Relaxed crystal structures

Ca2MoCu (P4/nmm), relaxed in r2SCAN:
{"group": "P4/nmm", "origin": 2, "cell": {"a": 3.436, "c": 16.961}, "sites": [["Ca", "2c", 0.25, 0.25, 0.1425], ["Ca", "2c", 0.25, 0.25, 0.6625], ["Mo", "2c", 0.25, 0.25, 0.4735], ["Cu", "2a", 0.75, 0.25, 0]]}

Ca2MoCu (Cmcm), relaxed in r2SCAN:
{"group": "Cmcm", "cell": {"a": 4.365, "b": 226.508, "c": 4.363}, "sites": [["Mo", "4c", 0, 0.0035, 0.25], ["Mo", "4c", 0.5, 0.0035, 0.75], ["Mo", "4c", 0, 0.0107, 0.75], ["Mo", "4c", 0.5, 0.0107, 0.25], ["Mo", "4c", 0, 0.0176, 0.25], ["Mo", "4c", 0.5, 0.0176, 0.75], ["Mo", "4c", 0, 0.0249, 0.75], ["Mo", "4c", 0.5, 0.0248, 0.25], ["Mo", "4c", 0, 0.0312, 0.25], ["Mo", "4c", 0.5, 0.0312, 0.75], ["Ca", "4c", 0, 0.0412, 0.75], ["Ca", "4c", 0.5, 0.0505, 0.25], ["Cu", "4c", 0, 0.0545, 0.75], ["Cu", "4c", 0, 0.0595, 0.25], ["Ca", "4c", 0.5, 0.0634, 0.75], ["Ca", "4c", 0, 0.0732, 0.25], ["Ca", "4c", 0.5, 0.0836, 0.75], ["Ca", "4c", 0, 0.0935, 0.25], ["Cu", "4c", 0.5, 0.0973, 0.75], ["Cu", "4c", 0.5, 0.1025, 0.25], ["Ca", "4c", 0, 0.1063, 0.75], ["Ca", "4c", 0.5, 0.1162, 0.25], ["Ca", "4c", 0, 0.1265, 0.75], ["Ca", "4c", 0.5, 0.1364, 0.25], ["Cu", "4c", 0, 0.1401, 0.75], ["Cu", "4c", 0, 0.1454, 0.25], ["Ca", "4c", 0.5, 0.1492, 0.75], ["Ca", "4c", 0, 0.1591, 0.25], ["Ca", "4c", 0.5, 0.1694, 0.75], ["Ca", "4c", 0, 0.1793, 0.25], ["Cu", "4c", 0.5, 0.183, 0.75], ["Cu", "4c", 0.5, 0.1883, 0.25], ["Ca", "4c", 0, 0.1921, 0.75], ["Ca", "4c", 0.5, 0.2019, 0.25], ["Ca", "4c", 0, 0.2123, 0.75], ["Ca", "4c", 0.5, 0.2221, 0.25], ["Cu", "4c", 0, 0.2259, 0.75], ["Cu", "4c", 0, 0.2312, 0.25], ["Ca", "4c", 0.5, 0.235, 0.75], ["Ca", "4c", 0, 0.2448, 0.25]]}

Ca2MoCu (Pmc21), relaxed in r2SCAN:
{"group": "Pmc2_1", "cell": {"a": 4.276, "b": 82.826, "c": 6.196}, "sites": [["Mo", "2a", 0, -0.0003, 0.3227], ["Mo", "2b", 0.5, 0, 0.5714], ["Mo", "2a", 0, 0.0275, 0.573], ["Mo", "2a", 0, 0.0275, 0.0704], ["Mo", "2b", 0.5, 0.0271, 0.3227], ["Mo", "2b", 0.5, 0.0282, 0.8227], ["Mo", "2a", 0, 0.0528, 0.324], ["Mo", "2a", 0, 0.0562, 0.8203], ["Mo", "2b", 0.5, 0.0551, 0.5671], ["Mo", "2b", 0.5, 0.0556, 0.0673], ["Ca", "2a", 0, 0.0869, 0.2518], ["Ca", "2b", 0.5, 0.0922, 0.7696], ["Cu", "2b", 0.5, 0.1118, 0.1844], ["Cu", "2a", 0, 0.116, 0.9865], ["Ca", "2a", 0, 0.1283, 0.4613], ["Ca", "2b", 0.5, 0.1413, 0.9535], ["Ca", "2b", 0.5, 0.1709, 0.4523], ["Ca", "2a", 0, 0.1833, 0.9467], ["Cu", "2a", 0, 0.1965, 0.489], ["Cu", "2b", 0.5, 0.2014, 0.6893], ["Ca", "2b", 0.5, 0.2147, 0.2326], ["Ca", "2a", 0, 0.227, 0.7282], ["Ca", "2a", 0, 0.2569, 0.2284], ["Ca", "2b", 0.5, 0.2692, 0.7328], ["Cu", "2b", 0.5, 0.2825, 0.1902], ["Cu", "2a", 0, 0.2874, 0.9898], ["Ca", "2a", 0, 0.3007, 0.4471], ["Ca", "2b", 0.5, 0.313, 0.9514], ["Ca", "2b", 0.5, 0.3429, 0.4515], ["Ca", "2a", 0, 0.3552, 0.9473], ["Cu", "2a", 0, 0.3685, 0.49], ["Cu", "2b", 0.5, 0.3734, 0.6906], ["Ca", "2b", 0.5, 0.3867, 0.2333], ["Ca", "2a", 0, 0.399, 0.7291], ["Ca", "2a", 0, 0.4289, 0.2289], ["Ca", "2b", 0.5, 0.4412, 0.7331], ["Cu", "2b", 0.5, 0.4545, 0.1904], ["Cu", "2a", 0, 0.4595, 0.9899], ["Ca", "2a", 0, 0.4727, 0.4471], ["Ca", "2b", 0.5, 0.4851, 0.9513]]}

Ca2MoCu (Pmc21), relaxed in r2SCAN:
{"group": "Pmc2_1", "cell": {"a": 4.249, "b": 83.55, "c": 6.287}, "sites": [["Mo", "2a", 0, 0.0002, 0.2501], ["Mo", "2b", 0.5, 0, 0.5001], ["Mo", "2a", 0, 0.0274, 0.4999], ["Mo", "2a", 0, 0.0274, 0.0004], ["Mo", "2b", 0.5, 0.0277, 0.2501], ["Mo", "2b", 0.5, 0.0271, 0.7501], ["Mo", "2a", 0, 0.0552, 0.2502], ["Mo", "2a", 0, 0.0534, 0.75], ["Mo", "2b", 0.5, 0.0546, 0.498], ["Mo", "2b", 0.5, 0.0546, 0.0023], ["Cu", "2a", 0, 0.0794, 0.5294], ["Cu", "2a", 0, 0.0793, -0.028], ["Cu", "2b", 0.5, 0.0797, 0.2498], ["Cu", "2b", 0.5, 0.0789, 0.7498], ["Ca", "2a", 0, 0.1058, 0.2515], ["Ca", "2b", 0.5, 0.1127, 0.76], ["Cu", "2b", 0.5, 0.1307, 0.1831], ["Cu", "2a", 0, 0.1348, 0.9877], ["Ca", "2a", 0, 0.1473, 0.4541], ["Ca", "2b", 0.5, 0.16, 0.9486], ["Ca", "2b", 0.5, 0.1893, 0.4486], ["Ca", "2a", 0, 0.2016, 0.9426], ["Cu", "2a", 0, 0.2148, 0.4908], ["Cu", "2b", 0.5, 0.2195, 0.688], ["Ca", "2b", 0.5, 0.2326, 0.2357], ["Ca", "2a", 0, 0.2449, 0.7311], ["Ca", "2a", 0, 0.2744, 0.2322], ["Ca", "2b", 0.5, 0.2867, 0.7357], ["Cu", "2b", 0.5, 0.2997, 0.1919], ["Cu", "2a", 0, 0.3043, 0.994], ["Ca", "2a", 0, 0.3183, 0.4414], ["Ca", "2b", 0.5, 0.3295, 0.9461], ["Ca", "2b", 0.5, 0.3598, 0.4436], ["Ca", "2a", 0, 0.3687, 0.9432], ["Ca", "2a", 0, 0.3993, 0.4417], ["Ca", "2b", 0.5, 0.4071, 0.9413], ["Ca", "2b", 0.5, 0.4385, 0.44], ["Ca", "2a", 0, 0.4455, 0.9398], ["Ca", "2a", 0, 0.4774, 0.4391], ["Ca", "2b", 0.5, 0.484, 0.939]]}

Ca2MoCu (Pmma), relaxed in r2SCAN:
{"group": "Pmma", "cell": {"a": 4.398, "b": 4.39, "c": 113.322}, "sites": [["Mo", "2e", 0.25, 0, 0.0069], ["Mo", "2f", 0.75, 0.5, 0.0069], ["Mo", "2e", 0.75, 0, 0.0212], ["Mo", "2f", 0.25, 0.5, 0.0212], ["Mo", "2e", 0.25, 0, 0.035], ["Mo", "2f", 0.75, 0.5, 0.035], ["Mo", "2e", 0.75, 0, 0.0492], ["Mo", "2f", 0.25, 0.5, 0.0492], ["Mo", "2e", 0.25, 0, 0.0626], ["Mo", "2f", 0.75, 0.5, 0.0621], ["Cu", "2e", 0.75, 0, 0.0754], ["Cu", "2f", 0.25, 0.5, 0.0754], ["Cu", "2e", 0.25, 0, 0.0858], ["Ca", "2f", 0.75, 0.5, 0.0932], ["Ca", "2e", 0.25, 0, 0.1132], ["Cu", "2f", 0.75, 0.5, 0.1214], ["Cu", "2f", 0.25, 0.5, 0.1313], ["Ca", "2e", 0.75, 0, 0.139], ["Ca", "2f", 0.25, 0.5, 0.1585], ["Ca", "2e", 0.75, 0, 0.1788], ["Ca", "2f", 0.25, 0.5, 0.1984], ["Cu", "2e", 0.75, 0, 0.206], ["Cu", "2e", 0.25, 0, 0.2162], ["Ca", "2f", 0.75, 0.5, 0.2239], ["Ca", "2e", 0.25, 0, 0.2435], ["Ca", "2f", 0.75, 0.5, 0.2639], ["Ca", "2e", 0.25, 0, 0.2835], ["Cu", "2f", 0.75, 0.5, 0.2911], ["Cu", "2f", 0.25, 0.5, 0.3013], ["Ca", "2e", 0.75, 0, 0.3089], ["Ca", "2f", 0.25, 0.5, 0.3285], ["Ca", "2e", 0.75, 0, 0.3487], ["Ca", "2f", 0.25, 0.5, 0.3685], ["Ca", "2e", 0.75, 0, 0.3883], ["Ca", "2f", 0.25, 0.5, 0.408], ["Ca", "2e", 0.75, 0, 0.4278], ["Ca", "2f", 0.25, 0.5, 0.4476], ["Ca", "2e", 0.75, 0, 0.4677], ["Ca", "2f", 0.25, 0.5, 0.4873], ["Cu", "2e", 0.75, 0, 0.4949]]}

Ca2MoCu (Pmc21), relaxed in r2SCAN:
{"group": "Pmc2_1", "cell": {"a": 4.28, "b": 82.691, "c": 6.28}, "sites": [["Mo", "2a", 0, -0.0001, 0.6719], ["Mo", "2b", 0.5, 0.0002, 0.9214], ["Mo", "2a", 0, 0.0279, 0.9219], ["Mo", "2a", 0, 0.0272, 0.4213], ["Mo", "2b", 0.5, 0.0273, 0.6723], ["Mo", "2b", 0.5, 0.0277, 0.1714], ["Mo", "2a", 0, 0.0543, 0.67], ["Mo", "2a", 0, 0.0549, 0.1807], ["Mo", "2b", 0.5, 0.0554, 0.9049], ["Mo", "2b", 0.5, 0.0544, 0.4285], ["Cu", "2a", 0, 0.079, 0.932], ["Cu", "2b", 0.5, 0.0779, 0.1677], ["Ca", "2a", 0, 0.0896, 0.4284], ["Ca", "2b", 0.5, 0.1034, 0.885], ["Ca", "2b", 0.5, 0.1325, 0.3757], ["Ca", "2a", 0, 0.1452, 0.8647], ["Cu", "2a", 0, 0.1581, 0.4111], ["Cu", "2b", 0.5, 0.1631, 0.609], ["Ca", "2b", 0.5, 0.1762, 0.1572], ["Ca", "2a", 0, 0.1886, 0.6509], ["Ca", "2a", 0, 0.2183, 0.1494], ["Ca", "2b", 0.5, 0.2306, 0.654], ["Cu", "2b", 0.5, 0.2438, 0.1062], ["Cu", "2a", 0, 0.2487, 0.9095], ["Ca", "2a", 0, 0.262, 0.3608], ["Ca", "2b", 0.5, 0.2742, 0.8661], ["Ca", "2b", 0.5, 0.3041, 0.3661], ["Ca", "2a", 0, 0.3163, 0.8611], ["Cu", "2a", 0, 0.3296, 0.4092], ["Cu", "2b", 0.5, 0.3344, 0.6061], ["Ca", "2b", 0.5, 0.3477, 0.1541], ["Ca", "2a", 0, 0.3599, 0.6494], ["Ca", "2a", 0, 0.3897, 0.15], ["Ca", "2b", 0.5, 0.4021, 0.6534], ["Cu", "2b", 0.5, 0.4152, 0.1085], ["Cu", "2a", 0, 0.4199, 0.9109], ["Ca", "2a", 0, 0.4338, 0.359], ["Ca", "2b", 0.5, 0.4452, 0.8639], ["Ca", "2b", 0.5, 0.4754, 0.3623], ["Ca", "2a", 0, 0.4851, 0.8622]]}

Ca2MoCu (Immm), relaxed in r2SCAN:
{"group": "Immm", "cell": {"a": 4.358, "b": 4.355, "c": 226.709}, "sites": [["Mo", "2a", 0, 0, 0], ["Mo", "2c", 0.5, 0.5, 0], ["Mo", "4j", 0.5, 0, 0.0072], ["Mo", "4j", 0, 0.5, 0.007], ["Mo", "4i", 0, 0, 0.0141], ["Mo", "4i", 0.5, 0.5, 0.0141], ["Mo", "4j", 0.5, 0, 0.0214], ["Mo", "4j", 0, 0.5, 0.021], ["Mo", "4i", 0, 0, 0.0282], ["Mo", "4i", 0.5, 0.5, 0.0282], ["Mo", "4j", 0, 0.5, 0.0343], ["Ca", "4j", 0.5, 0, 0.0396], ["Ca", "4j", 0, 0.5, 0.0501], ["Cu", "4j", 0.5, 0, 0.0542], ["Cu", "4i", 0, 0, 0.0593], ["Ca", "4i", 0.5, 0.5, 0.0631], ["Ca", "4i", 0, 0, 0.073], ["Ca", "4i", 0.5, 0.5, 0.0834], ["Ca", "4i", 0, 0, 0.0932], ["Cu", "4i", 0.5, 0.5, 0.097], ["Cu", "4j", 0, 0.5, 0.1023], ["Ca", "4j", 0.5, 0, 0.1061], ["Ca", "4j", 0, 0.5, 0.116], ["Ca", "4j", 0.5, 0, 0.1263], ["Ca", "4j", 0, 0.5, 0.1362], ["Cu", "4j", 0.5, 0, 0.14], ["Cu", "4i", 0, 0, 0.1453], ["Ca", "4i", 0.5, 0.5, 0.149], ["Ca", "4i", 0, 0, 0.1589], ["Ca", "4i", 0.5, 0.5, 0.1693], ["Ca", "4i", 0, 0, 0.1792], ["Cu", "4i", 0.5, 0.5, 0.1829], ["Cu", "4j", 0, 0.5, 0.1882], ["Ca", "4j", 0.5, 0, 0.192], ["Ca", "4j", 0, 0.5, 0.2019], ["Ca", "4j", 0.5, 0, 0.2122], ["Ca", "4j", 0, 0.5, 0.2221], ["Cu", "4j", 0.5, 0, 0.2259], ["Cu", "4i", 0, 0, 0.2312], ["Ca", "4i", 0.5, 0.5, 0.2349], ["Ca", "4i", 0, 0, 0.2448]]}

Ca2MoCu (Pmma), relaxed in r2SCAN:
{"group": "Pmma", "cell": {"a": 4.108, "b": 4.097, "c": 11.838}, "sites": [["Mo", "2e", 0.25, 0, 0.0555], ["Ca", "2f", 0.75, 0.5, 0.1619], ["Ca", "2e", 0.25, 0, 0.3655], ["Cu", "2f", 0.75, 0.5, 0.4462]]}

Ca2MoCu (P2/m), relaxed in r2SCAN:
{"group": "P2/m", "cell": {"a": 6.282, "b": 4.319, "c": 80.631, "beta": 90.01}, "sites": [["Mo", "2m", 0.6256, 0, 0.0143], ["Mo", "2m", 0.1249, 0, 0.0139], ["Mo", "2n", 0.8753, 0.5, 0.0143], ["Mo", "2n", 0.3752, 0.5, 0.0137], ["Mo", "2m", 0.376, 0, 0.0414], ["Mo", "2m", 0.881, 0, 0.0419], ["Mo", "2n", 0.6148, 0.5, 0.0424], ["Mo", "2n", 0.1183, 0.5, 0.0426], ["Mo", "2m", 0.6456, 0, 0.0671], ["Mo", "2n", 0.8512, 0.5, 0.0695], ["Ca", "2m", 0.1562, 0, 0.0758], ["Ca", "2n", 0.4947, 0.5, 0.0958], ["Cu", "2n", -0.0044, 0.5, 0.1012], ["Cu", "2m", 0.8047, 0, 0.0987], ["Ca", "2m", 0.1931, 0, 0.1239], ["Ca", "2n", 0.738, 0.5, 0.1342], ["Ca", "2n", 0.242, 0.5, 0.1649], ["Ca", "2m", 0.7404, 0, 0.1769], ["Cu", "2m", 0.2908, 0, 0.1909], ["Cu", "2n", 0.4859, 0.5, 0.1956], ["Ca", "2n", 0.0343, 0.5, 0.2093], ["Ca", "2m", 0.5291, 0, 0.2218], ["Ca", "2m", 0.0294, 0, 0.2524], ["Ca", "2n", 0.5356, 0.5, 0.2649], ["Cu", "2n", -0.0139, 0.5, 0.2785], ["Cu", "2m", 0.7911, 0, 0.2834], ["Ca", "2m", 0.2421, 0, 0.297], ["Ca", "2n", 0.7479, 0.5, 0.3095], ["Ca", "2n", 0.2477, 0.5, 0.34], ["Ca", "2m", 0.7416, 0, 0.3525], ["Cu", "2m", 0.291, 0, 0.3662], ["Cu", "2n", 0.4859, 0.5, 0.371], ["Ca", "2n", 0.035, 0.5, 0.3846], ["Ca", "2m", 0.5292, 0, 0.3972], ["Ca", "2m", 0.0293, 0, 0.4276], ["Ca", "2n", 0.5354, 0.5, 0.4402], ["Cu", "2n", 0.9866, 0.5, 0.4538], ["Cu", "2m", 0.7917, 0, 0.4586], ["Ca", "2m", 0.2422, 0, 0.4723], ["Ca", "2n", 0.749, 0.5, 0.4848]]}

Ca2MoCu (Pmmn), relaxed in r2SCAN:
{"group": "Pmmn", "origin": 2, "cell": {"a": 4.359, "b": 4.365, "c": 68.013}, "sites": [["Ca", "2a", 0.25, 0.25, 0.0163], ["Ca", "2a", 0.25, 0.25, 0.0815], ["Ca", "2a", 0.25, 0.25, 0.1469], ["Ca", "2a", 0.25, 0.25, 0.2132], ["Ca", "2a", 0.25, 0.25, 0.3979], ["Ca", "2a", 0.25, 0.25, 0.6345], ["Ca", "2a", 0.25, 0.25, 0.754], ["Ca", "2a", 0.25, 0.25, 0.8203], ["Ca", "2a", 0.25, 0.25, 0.8858], ["Ca", "2a", 0.25, 0.25, 0.9511], ["Ca", "2b", 0.25, 0.75, 0.3218], ["Ca", "2b", 0.25, 0.75, 0.7108], ["Mo", "2a", 0.25, 0.25, 0.4531], ["Mo", "2a", 0.25, 0.25, 0.4999], ["Mo", "2a", 0.25, 0.25, 0.5468], ["Mo", "2b", 0.25, 0.75, 0.4319], ["Mo", "2b", 0.25, 0.75, 0.4774], ["Mo", "2b", 0.25, 0.75, 0.5242], ["Cu", "2a", 0.25, 0.25, 0.2591], ["Cu", "2a", 0.25, 0.25, 0.3514], ["Cu", "2a", 0.25, 0.25, 0.5892], ["Cu", "2b", 0.25, 0.75, 0.2758], ["Cu", "2b", 0.25, 0.75, 0.5703], ["Cu", "2b", 0.25, 0.75, 0.6646]]}
